Relaxed structures from a DFT study of a C dangling bond (backed by three Si) near the interface of SiO2 on the polar faces of 4H-SiC

They can include metastable forms and reference structures, such as a clean host or a free molecule. Learned potentials proposed many of the starting structures, and made any amorphous part.

A reaction's end (C91H9O63Si120, charge +1), relaxed in r2SCAN:
283
Lattice="11.0972 0 0 -0.4268 11.089 0 -0.8096 0.6209 25.9901" pbc="T T T"
C 4.051 4.623 0.498
C 4.926 1.632 0.642
C 3.168 7.622 0.62
C 7.956 1.076 0.728
C 1.884 2.374 0.748
C 7.093 3.906 0.663
C 0.969 5.3 0.717
C 6.156 6.842 0.698
C 8.27 9.027 0.694
C 2.314 10.558 0.748
C 10.846 0.105 0.753
C 10.032 3.045 0.769
C 9.186 6.071 0.803
C 0.182 8.289 0.792
C 5.301 9.811 0.769
Si 3.611 2.889 1.239
Si 2.742 5.858 1.171
Si 5.67 5.141 1.312
Si 4.87 8.082 1.332
Si 1.892 8.816 1.339
Si 7.027 10.315 1.264
Si 1.455 0.654 1.375
Si 6.548 2.119 1.388
Si 0.618 3.577 1.38
Si 8.8 4.322 1.39
Si -0.22 6.589 1.43
Si 7.854 7.321 1.354
Si 9.981 9.495 1.375
Si 4.024 11.028 1.362
Si 9.642 1.364 1.487
C 2.749 5.84 3.119
C 6.588 2.165 3.232
C 3.614 2.894 3.158
C 8.735 4.352 3.248
C 5.731 5.098 3.181
C 7.874 7.318 3.228
C 4.877 8.07 3.21
C 1.903 8.803 3.224
C 7.031 10.315 3.18
C 4.031 11.033 3.235
C 1.465 0.665 3.251
C 9.599 1.386 3.317
C 0.618 3.607 3.254
C -0.224 6.571 3.28
C 9.997 9.519 3.252
Si 2.336 4.124 3.825
Si 4.442 6.343 3.824
Si 6.589 8.57 3.837
Si 6.164 0.42 3.863
Si 3.178 1.173 3.859
Si 0.21 1.893 3.92
Si 8.306 2.631 3.891
Si 5.293 3.385 3.855
Si 10.45 4.844 3.892
Si 7.443 5.595 3.853
Si 1.494 7.072 3.852
Si 9.582 7.804 3.89
Si 3.602 9.303 3.867
Si 0.616 10.023 3.88
Si 8.726 10.748 3.897
C 6.169 0.419 5.747
C 5.31 3.38 5.742
C 2.341 4.124 5.73
C 7.44 5.593 5.737
C 4.454 6.34 5.72
C 1.492 7.072 5.743
C 6.589 8.566 5.73
C 3.182 1.171 5.755
C 0.198 1.896 5.789
C 8.295 2.631 5.763
C 10.441 4.848 5.764
C 9.584 7.806 5.766
C 3.606 9.302 5.756
C 0.62 10.028 5.77
C 8.723 10.754 5.772
Si 1.479 0.666 6.408
Si 9.578 1.394 6.391
Si 6.585 2.138 6.383
Si 3.608 2.891 6.393
Si 0.637 3.627 6.386
Si 8.727 4.36 6.377
Si 5.729 5.111 6.366
Si 2.761 5.843 6.386
Si -0.217 6.578 6.376
Si 7.864 7.327 6.366
Si 4.884 8.066 6.374
Si 1.905 8.797 6.394
Si 10.009 9.531 6.403
Si 7.015 10.277 6.399
Si 4.034 11.025 6.394
C 8.73 4.359 8.247
C 5.726 5.112 8.243
C -0.213 6.582 8.247
C 7.861 7.333 8.237
C 1.478 0.671 8.291
C 9.576 1.393 8.257
C 6.58 2.128 8.259
C 3.612 2.886 8.285
C 0.643 3.629 8.258
C 2.759 5.843 8.278
C 4.886 8.064 8.264
C 1.906 8.798 8.279
C 10.01 9.536 8.282
C 7.013 10.281 8.285
C 4.034 11.022 8.285
Si 6.992 3.86 8.845
Si 9.161 6.115 8.834
Si 7.873 0.919 8.923
Si 4.881 1.653 8.946
Si 1.908 2.402 8.932
Si 10.038 3.108 8.858
Si 4.033 4.61 8.925
Si 1.052 5.348 8.918
Si 6.163 6.832 8.896
Si 3.188 7.567 8.923
Si 0.197 8.302 8.909
Si 8.296 9.047 8.91
Si 5.308 9.785 8.928
Si 2.33 10.524 8.922
Si -0.665 11.267 8.915
C 10.05 3.097 10.716
C 6.984 3.85 10.693
C 9.161 6.121 10.681
C 7.877 0.924 10.83
C 1.906 2.411 10.834
C 4.037 4.611 10.828
C 1.051 5.345 10.824
C 6.165 6.831 10.79
C 3.192 7.569 10.826
C 0.192 8.297 10.796
C 8.295 9.047 10.802
C 5.309 9.785 10.829
C 2.326 10.526 10.807
C -0.669 11.276 10.804
C 4.879 1.652 10.87
Si 8.731 4.356 11.116
Si 1.471 0.677 11.42
Si 5.77 5.094 11.402
Si -0.259 6.563 11.41
Si 7.881 7.301 11.401
Si 1.895 8.801 11.43
Si 10.012 9.545 11.409
Si 9.586 1.428 11.464
Si 6.605 2.165 11.462
Si 3.6 2.903 11.509
Si 0.603 3.624 11.467
Si 2.763 5.846 11.466
Si 4.901 8.061 11.475
Si 7.019 10.281 11.451
Si 4.021 10.999 11.488
C 8.737 4.341 12.838
C 1.476 0.679 13.275
C 5.814 5.082 13.281
C -0.287 6.536 13.31
C 7.899 7.273 13.297
C 1.877 8.798 13.303
C 10.015 9.561 13.277
C 7.02 10.281 13.338
C 9.583 1.455 13.44
C 6.618 2.178 13.392
C 0.564 3.628 13.419
C 2.782 5.86 13.37
C 4.918 8.056 13.416
C 4.019 10.981 13.407
C 3.582 2.922 13.469
Si 7.635 5.44 13.814
Si 8.354 2.881 13.897
Si 10.194 4.795 13.867
Si 4.553 6.3 13.938
Si 1.419 7.074 13.911
Si 9.595 7.818 13.864
Si 0.617 10.047 13.9
Si 8.728 10.78 13.943
Si 6.167 0.429 13.976
Si 3.163 1.149 13.973
Si 0.225 1.876 14.005
Si 5.346 3.413 13.975
Si 6.661 8.529 13.979
Si 3.555 9.217 14.044
Si 2.246 4.196 14.054
C 8.717 4.409 15.164
H 1.258 7.148 15.358
O 9.537 7.953 15.495
O 0.673 10.216 15.546
O 6.05 0.436 15.591
O 2.961 1.031 15.604
O 5.508 3.622 15.607
O 4.789 6.162 15.568
O 6.988 8.57 15.612
O 8.733 10.527 15.576
O 0.431 1.663 15.666
O 1.994 4.479 15.671
O 3.325 8.941 15.661
Si 8.486 9.016 16.147
Si 1.535 0.55 16.234
H 8.698 4.45 16.249
Si 5.184 4.911 16.535
H 10.402 1.747 17.103
Si 2.398 5.131 17.109
O 2.441 6.747 17.108
Si 3.08 8.243 17.12
Si 6.221 0.747 17.153
O 7.445 1.789 17.314
O 3.879 4.566 17.426
O 6.276 5.277 17.664
O 8.757 8.97 17.715
O 4.886 1.447 17.767
O 4.544 8.175 17.79
O 1.23 11.511 17.835
O 6.087 10.404 17.87
O 10.012 1.527 17.961
O 2.093 9.106 18.074
O 1.497 4.575 18.335
Si 8.603 2.158 18.38
O 8.728 3.779 18.516
Si 5.582 9.064 18.636
O 8.956 6.488 18.701
Si 8.393 7.992 18.944
Si 1.481 10.328 18.942
O 6.781 8.063 19.053
Si 4.559 2.213 19.162
O 2.995 2.595 19.295
Si 5.885 5.038 19.26
O 5.49 3.483 19.431
Si 8.704 5.082 19.48
O 0.062 10.023 19.646
Si 1.882 3.696 19.654
H 4.835 5.934 19.736
O 8.151 1.464 19.776
O 4.855 9.553 19.981
O 7.233 5.233 20.141
O 0.528 2.992 20.206
O 2.503 10.665 20.179
O 4.966 1.164 20.319
O 9.047 8.591 20.284
O 9.804 4.876 20.643
Si 4.057 10.758 20.671
Si 10.089 9.704 20.809
O 2.431 4.651 20.881
Si 8.667 1.175 21.27
Si -0.521 3.606 21.289
O 9.252 10.996 21.313
O 9.516 2.484 21.736
O 1.056 6.71 21.757
O -0.228 9.046 22.075
O 7.352 0.936 22.213
Si 1.642 5.251 22.164
O 4.523 10.646 22.229
O 0.4 4.229 22.501
Si 0.19 7.654 22.744
Si 5.624 11.516 23.051
O 9.958 6.815 23.196
O 2.534 5.505 23.504
O 5.214 1.558 23.826
O 1.128 7.922 24.05
O 8.835 4.468 24.088
O 4.145 3.704 24.248
O 9.719 2.002 24.313
O 5.1 5.978 24.338
O 3.919 8.156 24.258
O 6.663 8.253 24.276
O 2.396 10.118 24.333
O 8.72 10.349 24.331
O 6.174 10.674 24.313
O 0.001 11.244 24.322
O 2.614 1.593 24.367
Si 9.592 5.89 24.455
Si 3.67 5.174 24.597
Si 4.073 2.195 24.736
Si 5.31 7.525 24.814
Si 2.428 8.56 24.759
Si 7.315 9.672 24.829
Si 1.499 11.319 24.894
Si 9.632 11.605 24.879
Si 8.813 3.135 25.028
O 7.379 2.243 25.328
O -0.099 5.673 25.279
O 8.526 6.751 25.344
H 0.996 3.01 25.643
H 6.146 5.164 25.74
H -0.647 8.862 25.686
H 4.456 10.445 25.667
H 6.415 3.758 25.827

A reaction's end (C91H9O63Si120, charge +1), relaxed in r2SCAN:
283
Lattice="11.0972 0 0 -0.4268 11.089 0 -0.8096 0.6209 25.9901" pbc="T T T"
C 4.061 4.625 0.494
C 4.944 1.637 0.641
C 3.168 7.629 0.62
C 7.961 1.046 0.727
C 1.882 2.382 0.747
C 0.966 5.302 0.716
C 6.156 6.862 0.684
C 8.272 9.031 0.689
C 2.316 10.567 0.746
C 10.849 0.114 0.75
C 10.012 3.055 0.777
C 7.036 3.894 0.776
C 9.181 6.072 0.803
C 0.181 8.292 0.789
C 5.302 9.816 0.774
Si 3.612 2.889 1.239
Si 2.738 5.862 1.171
Si 5.751 5.134 1.301
Si 7.856 7.325 1.348
Si 4.875 8.085 1.333
Si 1.889 8.821 1.34
Si 7.034 10.323 1.27
Si 1.452 0.662 1.377
Si 6.614 2.181 1.361
Si 0.602 3.582 1.381
Si 8.745 4.324 1.392
Si -0.228 6.59 1.429
Si 9.982 9.502 1.37
Si 4.029 11.031 1.368
Si 9.634 1.367 1.489
C 2.751 5.843 3.114
C 6.594 2.153 3.233
C 3.622 2.898 3.15
C 5.726 5.113 3.188
C 7.874 7.321 3.225
C 4.878 8.073 3.209
C 1.904 8.808 3.222
C 9.998 9.523 3.248
C 7.033 10.314 3.183
C 4.035 11.039 3.234
C 1.467 0.67 3.251
C 9.601 1.389 3.321
C 0.618 3.61 3.253
C 8.736 4.359 3.258
C -0.223 6.574 3.278
Si 5.31 3.388 3.844
Si 2.337 4.127 3.819
Si 4.447 6.344 3.824
Si 1.494 7.075 3.848
Si 6.592 8.573 3.836
Si 6.172 0.429 3.862
Si 3.181 1.177 3.857
Si 0.208 1.897 3.919
Si 8.302 2.635 3.892
Si 10.446 4.847 3.892
Si 7.44 5.597 3.855
Si 9.581 7.807 3.886
Si 3.605 9.306 3.865
Si 0.616 10.027 3.879
Si 8.726 10.752 3.897
C 6.169 0.418 5.749
C 5.312 3.382 5.738
C 2.343 4.126 5.726
C 7.441 5.597 5.741
C 4.453 6.344 5.722
C 1.493 7.074 5.74
C 6.589 8.567 5.731
C 3.183 1.174 5.753
C 0.2 1.898 5.789
C 8.297 2.633 5.766
C 10.443 4.851 5.765
C 9.584 7.809 5.764
C 3.607 9.305 5.753
C 0.621 10.031 5.768
C 8.723 10.756 5.773
Si 1.48 0.67 6.405
Si 9.578 1.396 6.389
Si 6.586 2.139 6.38
Si 3.612 2.894 6.388
Si 0.639 3.63 6.383
Si 8.728 4.363 6.375
Si 5.729 5.113 6.363
Si 2.762 5.845 6.383
Si -0.217 6.58 6.373
Si 7.864 7.329 6.365
Si 4.884 8.068 6.373
Si 1.906 8.799 6.39
Si 10.009 9.533 6.401
Si 7.015 10.279 6.398
Si 4.036 11.027 6.392
C 8.73 4.36 8.248
C 5.726 5.114 8.243
C -0.213 6.585 8.246
C 7.862 7.335 8.238
C 1.479 0.672 8.29
C 9.577 1.394 8.258
C 6.581 2.13 8.259
C 3.613 2.888 8.283
C 0.644 3.631 8.258
C 2.759 5.844 8.277
C 4.886 8.066 8.264
C 1.906 8.799 8.277
C 10.011 9.538 8.281
C 7.014 10.282 8.286
C 4.034 11.023 8.285
Si 6.992 3.861 8.843
Si 9.162 6.117 8.833
Si 7.874 0.92 8.921
Si 4.882 1.654 8.943
Si 1.909 2.404 8.928
Si 10.039 3.109 8.856
Si 4.033 4.611 8.922
Si 1.052 5.349 8.915
Si 6.164 6.834 8.894
Si 3.188 7.568 8.92
Si 0.197 8.303 8.906
Si 8.296 9.048 8.909
Si 5.308 9.786 8.926
Si 2.331 10.525 8.919
Si -0.665 11.268 8.913
C 10.05 3.098 10.716
C 6.984 3.851 10.693
C 9.161 6.122 10.681
C 7.877 0.924 10.829
C 1.906 2.412 10.833
C 4.037 4.612 10.827
C 1.05 5.346 10.824
C 6.165 6.832 10.79
C 3.192 7.57 10.825
C 0.192 8.298 10.796
C 8.295 9.047 10.802
C 5.309 9.786 10.829
C 2.326 10.526 10.806
C -0.669 11.277 10.803
C 4.879 1.653 10.869
Si 8.731 4.357 11.113
Si 1.471 0.677 11.418
Si 5.77 5.095 11.4
Si -0.259 6.564 11.408
Si 7.881 7.301 11.399
Si 1.895 8.801 11.428
Si 10.012 9.545 11.407
Si 7.019 10.281 11.449
Si 9.586 1.428 11.461
Si 6.605 2.166 11.459
Si 3.6 2.903 11.506
Si 0.603 3.624 11.464
Si 2.763 5.846 11.463
Si 4.9 8.062 11.472
Si 4.02 11 11.484
C 8.737 4.34 12.838
C 1.475 0.679 13.275
C 5.813 5.081 13.281
C -0.287 6.536 13.31
C 7.899 7.273 13.297
C 1.877 8.797 13.302
C 10.015 9.56 13.277
C 7.019 10.281 13.338
C 9.583 1.454 13.44
C 6.618 2.177 13.392
C 0.563 3.628 13.418
C 2.781 5.86 13.37
C 4.918 8.055 13.416
C 4.017 10.981 13.405
C 3.581 2.921 13.467
Si 7.635 5.44 13.813
Si 8.354 2.88 13.895
Si 10.194 4.795 13.865
Si 4.552 6.299 13.935
Si 1.419 7.074 13.909
Si 9.595 7.817 13.863
Si 0.617 10.046 13.897
Si 8.728 10.78 13.942
Si 6.165 0.428 13.971
Si 3.163 1.148 13.97
Si 0.224 1.876 14.002
Si 5.345 3.411 13.971
Si 6.66 8.528 13.977
Si 3.555 9.217 14.04
Si 2.246 4.195 14.051
C 8.717 4.409 15.163
H 1.26 7.148 15.356
O 9.537 7.951 15.495
O 0.672 10.214 15.545
O 6.041 0.43 15.589
O 2.961 1.031 15.604
O 5.503 3.616 15.606
O 4.784 6.16 15.569
O 6.985 8.568 15.612
O 8.731 10.526 15.577
O 0.429 1.663 15.665
O 1.994 4.476 15.672
O 3.329 8.941 15.66
Si 8.484 9.014 16.144
Si 1.533 0.549 16.228
H 8.698 4.45 16.248
Si 5.178 4.906 16.529
Si 6.218 0.744 17.146
H 10.4 1.744 17.082
Si 2.397 5.13 17.106
O 2.442 6.745 17.111
Si 3.079 8.242 17.116
O 7.441 1.787 17.303
O 3.876 4.562 17.429
O 6.271 5.266 17.664
O 8.751 8.964 17.715
O 4.887 1.449 17.769
O 4.538 8.178 17.801
O 1.225 11.509 17.832
O 10.015 1.531 17.945
O 6.082 10.406 17.873
O 2.088 9.102 18.07
O 1.494 4.581 18.338
Si 8.601 2.146 18.367
O 8.712 3.766 18.526
Si 5.579 9.067 18.64
O 8.937 6.475 18.696
Si 8.386 7.984 18.941
Si 1.474 10.323 18.933
O 6.775 8.065 19.06
Si 4.545 2.212 19.157
O 2.977 2.581 19.282
Si 5.87 5.041 19.255
O 5.459 3.491 19.454
Si 8.686 5.074 19.48
Si 1.866 3.682 19.644
O 0.058 10.013 19.64
H 4.827 5.946 19.73
O 8.151 1.431 19.755
O 4.859 9.563 19.991
O 7.215 5.225 20.145
O 0.507 2.986 20.192
O 2.494 10.662 20.173
O 4.947 1.173 20.326
O 9.052 8.568 20.283
O 9.786 4.869 20.646
Si 4.044 10.761 20.67
Si 10.093 9.682 20.806
O 2.427 4.61 20.895
Si 8.666 1.147 21.25
Si -0.545 3.59 21.278
O 9.251 10.973 21.308
O 9.496 2.464 21.719
O 1.072 6.683 21.776
O -0.214 9.024 22.067
O 7.344 0.915 22.188
Si 1.618 5.211 22.165
O 4.497 10.66 22.235
O 0.376 4.198 22.495
Si 0.196 7.637 22.752
Si 5.628 11.504 23.036
O 9.964 6.8 23.193
H 4.888 3.746 23.475
O 2.521 5.389 23.518
O 5.234 1.618 23.77
O 1.147 7.91 24.046
O 8.81 4.473 24.094
O 4.251 3.712 24.209
O 9.754 2.046 24.312
O 5.065 5.992 24.284
O 3.915 8.157 24.26
O 6.661 8.27 24.256
O 2.387 10.131 24.327
O 8.7 10.394 24.319
O 6.145 10.679 24.313
O 0 11.272 24.313
O 2.644 1.604 24.361
Si 9.58 5.887 24.463
Si 3.645 5.258 24.65
Si 4.11 2.11 24.796
Si 5.321 7.532 24.813
Si 2.43 8.574 24.767
Si 7.311 9.69 24.83
Si 1.489 11.328 24.9
Si 9.627 11.641 24.878
Si 8.793 3.135 25.043
O 7.423 2.168 25.315
O -0.102 5.671 25.275
O 8.533 6.773 25.342
H 0.981 3.018 25.643
H 6.281 4.51 25.674
H -0.65 8.865 25.684
H 4.46 10.438 25.672

A reaction's end (C91H9O63Si120, charge +1), relaxed in r2SCAN:
283
Lattice="11.0972 0 0 -0.4268 11.089 0 -0.8096 0.6209 25.9901" pbc="T T T"
C 4.054 4.644 0.498
C 4.943 1.634 0.641
C 3.165 7.625 0.628
C 10.858 0.113 0.75
C 7.966 1.042 0.728
C 1.889 2.382 0.749
C 0.966 5.3 0.72
C 6.16 6.858 0.681
C 8.279 9.029 0.685
C 2.326 10.562 0.746
C 10.017 3.052 0.777
C 7.035 3.888 0.773
C 9.181 6.065 0.804
C 0.184 8.29 0.791
C 5.307 9.812 0.773
Si 3.624 2.88 1.242
Si 2.735 5.863 1.182
Si 5.744 5.125 1.296
Si 4.869 8.091 1.336
Si 1.891 8.825 1.343
Si 7.037 10.322 1.269
Si 1.464 0.66 1.375
Si 6.604 2.168 1.358
Si 0.607 3.577 1.383
Si 8.747 4.316 1.393
Si -0.227 6.588 1.429
Si 7.867 7.325 1.351
Si 9.989 9.503 1.371
Si 4.037 11.039 1.362
Si 9.639 1.363 1.491
C 2.75 5.841 3.12
C 6.598 2.15 3.233
C 3.623 2.898 3.155
C 5.728 5.111 3.181
C 7.874 7.32 3.224
C 4.88 8.07 3.208
C 1.905 8.806 3.225
C 10.001 9.521 3.248
C 7.036 10.311 3.183
C 4.038 11.035 3.234
C 1.471 0.668 3.251
C 9.605 1.387 3.322
C 0.62 3.608 3.255
C 8.737 4.355 3.257
C -0.223 6.571 3.278
Si 5.312 3.384 3.844
Si 2.339 4.124 3.823
Si 4.448 6.341 3.824
Si 6.593 8.572 3.837
Si 6.173 0.426 3.863
Si 3.185 1.175 3.857
Si 0.212 1.894 3.92
Si 8.303 2.63 3.892
Si 10.447 4.844 3.892
Si 7.442 5.594 3.853
Si 1.494 7.074 3.851
Si 9.583 7.806 3.887
Si 3.606 9.307 3.865
Si 0.619 10.027 3.88
Si 8.729 10.751 3.897
C 6.171 0.416 5.75
C 5.314 3.381 5.737
C 2.344 4.124 5.728
C 7.442 5.595 5.739
C 4.454 6.342 5.721
C 1.493 7.073 5.741
C 6.59 8.565 5.73
C 3.186 1.172 5.754
C 0.202 1.896 5.789
C 8.299 2.631 5.766
C 10.444 4.849 5.765
C 9.585 7.807 5.764
C 3.608 9.303 5.754
C 0.622 10.029 5.769
C 8.725 10.754 5.773
Si 1.482 0.668 6.406
Si 9.58 1.395 6.39
Si 6.587 2.137 6.38
Si 3.614 2.892 6.389
Si 0.64 3.628 6.384
Si 8.728 4.361 6.375
Si 5.73 5.111 6.363
Si 2.762 5.843 6.384
Si -0.216 6.578 6.374
Si 7.865 7.327 6.365
Si 4.885 8.066 6.373
Si 1.907 8.798 6.391
Si 10.011 9.532 6.401
Si 7.017 10.277 6.398
Si 4.038 11.025 6.393
C 8.731 4.359 8.248
C 5.727 5.113 8.242
C -0.213 6.583 8.246
C 7.862 7.333 8.237
C 1.48 0.671 8.291
C 9.577 1.392 8.258
C 6.582 2.128 8.259
C 3.614 2.887 8.283
C 0.644 3.629 8.258
C 2.759 5.843 8.278
C 4.887 8.064 8.264
C 1.907 8.798 8.278
C 10.011 9.536 8.281
C 7.015 10.28 8.286
C 4.035 11.022 8.285
Si 6.993 3.859 8.843
Si 9.162 6.115 8.833
Si 7.874 0.919 8.921
Si 4.883 1.653 8.943
Si 1.91 2.402 8.929
Si 10.039 3.108 8.856
Si 4.034 4.61 8.922
Si 1.053 5.348 8.916
Si 6.164 6.832 8.894
Si 3.188 7.567 8.921
Si 0.198 8.302 8.907
Si 8.297 9.047 8.909
Si 5.309 9.785 8.926
Si 2.331 10.524 8.92
Si -0.664 11.267 8.914
C 10.05 3.097 10.716
C 6.984 3.85 10.693
C 9.161 6.121 10.681
C 7.877 0.924 10.829
C 1.907 2.411 10.833
C 4.037 4.611 10.827
C 1.05 5.345 10.823
C 6.165 6.831 10.79
C 3.192 7.569 10.825
C 0.193 8.297 10.796
C 8.295 9.046 10.802
C 5.309 9.785 10.828
C 2.326 10.525 10.806
C -0.669 11.276 10.803
C 4.879 1.651 10.87
Si 8.731 4.356 11.114
Si 1.471 0.676 11.418
Si 5.77 5.094 11.4
Si -0.259 6.563 11.408
Si 7.881 7.301 11.4
Si 1.895 8.8 11.428
Si 10.013 9.544 11.407
Si 7.019 10.28 11.449
Si 9.586 1.427 11.461
Si 6.605 2.165 11.459
Si 3.6 2.902 11.506
Si 0.603 3.623 11.464
Si 2.763 5.845 11.463
Si 4.9 8.061 11.472
Si 4.02 10.999 11.485
C 8.737 4.34 12.837
C 1.475 0.678 13.275
C 5.813 5.081 13.281
C -0.287 6.535 13.31
C 7.899 7.272 13.297
C 1.876 8.797 13.303
C 10.014 9.56 13.277
C 7.019 10.281 13.338
C 9.582 1.454 13.439
C 6.617 2.176 13.393
C 0.563 3.627 13.418
C 2.781 5.86 13.369
C 4.917 8.055 13.415
C 4.017 10.98 13.406
C 3.581 2.921 13.468
Si 7.634 5.439 13.813
Si 8.354 2.88 13.895
Si 10.193 4.794 13.865
Si 4.551 6.299 13.935
Si 1.418 7.074 13.909
Si 9.594 7.817 13.863
Si 0.616 10.046 13.898
Si 8.727 10.78 13.942
Si 6.165 0.427 13.973
Si 3.162 1.148 13.971
Si 0.224 1.875 14.003
Si 5.345 3.412 13.972
Si 2.245 4.195 14.05
Si 6.659 8.528 13.977
Si 3.554 9.216 14.041
C 8.717 4.408 15.162
H 1.257 7.148 15.356
O 9.535 7.952 15.496
O 0.672 10.214 15.546
O 6.04 0.427 15.59
O 2.959 1.03 15.604
O 5.503 3.619 15.607
O 4.782 6.161 15.568
O 6.984 8.569 15.612
O 8.731 10.527 15.576
O 0.428 1.662 15.666
O 1.995 4.476 15.669
O 3.328 8.94 15.661
Si 8.483 9.016 16.143
Si 1.532 0.549 16.23
H 8.698 4.45 16.248
Si 5.177 4.908 16.531
Si 6.21 0.747 17.148
H 10.394 1.745 17.09
Si 2.394 5.129 17.104
O 2.437 6.745 17.111
Si 3.076 8.241 17.117
O 7.438 1.785 17.303
O 3.874 4.564 17.429
O 6.268 5.274 17.665
O 8.747 8.97 17.714
O 4.879 1.458 17.761
O 4.535 8.175 17.801
O 1.223 11.509 17.834
O 6.068 10.41 17.88
O 10.009 1.538 17.954
O 2.087 9.103 18.071
O 1.489 4.574 18.33
Si 8.593 2.154 18.369
O 8.702 3.775 18.52
Si 5.571 9.067 18.643
O 8.935 6.482 18.696
Si 8.382 7.99 18.94
Si 1.475 10.325 18.937
O 6.772 8.068 19.06
Si 4.548 2.213 19.158
O 2.982 2.59 19.297
Si 5.868 5.04 19.255
O 5.47 3.488 19.444
Si 8.683 5.08 19.477
Si 1.866 3.69 19.645
O 0.06 10.012 19.646
H 4.823 5.94 19.735
O 8.141 1.449 19.761
O 4.851 9.55 19.998
O 7.212 5.235 20.147
O 0.51 2.991 20.198
O 2.495 10.665 20.176
O 4.96 1.163 20.311
O 9.046 8.576 20.282
O 9.782 4.872 20.642
Si 4.046 10.761 20.673
Si 10.084 9.694 20.804
O 2.411 4.646 20.88
Si 8.657 1.161 21.254
Si -0.545 3.596 21.279
O 9.245 10.987 21.299
O 9.495 2.474 21.725
O 1.042 6.709 21.76
Si 1.604 5.241 22.149
O -0.243 9.04 22.08
O 7.345 0.921 22.197
O 4.501 10.663 22.236
O 0.373 4.22 22.494
Si 0.171 7.649 22.751
Si 5.62 11.524 23.047
O 9.944 6.8 23.197
O 2.494 5.476 23.506
O 5.245 1.598 23.811
H 5.793 5.425 23.865
O 8.797 4.467 24.096
O 1.116 7.916 24.052
O 4.183 3.73 24.247
O 5.093 6.004 24.203
O 6.67 8.273 24.246
O 9.788 2.049 24.314
O 3.883 8.05 24.271
O 2.418 10.102 24.339
O 8.72 10.399 24.316
O 6.154 10.662 24.301
O 0.024 11.248 24.319
O 2.654 1.588 24.355
Si 9.579 5.879 24.465
Si 3.553 5.125 24.645
Si 4.106 2.2 24.753
Si 5.33 7.602 24.841
Si 2.407 8.549 24.778
Si 7.332 9.707 24.827
Si 1.523 11.32 24.894
Si 9.657 11.64 24.876
Si 8.807 3.122 25.044
O 7.45 2.147 25.317
O -0.106 5.672 25.278
O 8.51 6.751 25.338
H 0.994 3.01 25.644
H 6.279 4.434 25.675
H -0.644 8.868 25.685
H 4.461 10.453 25.671
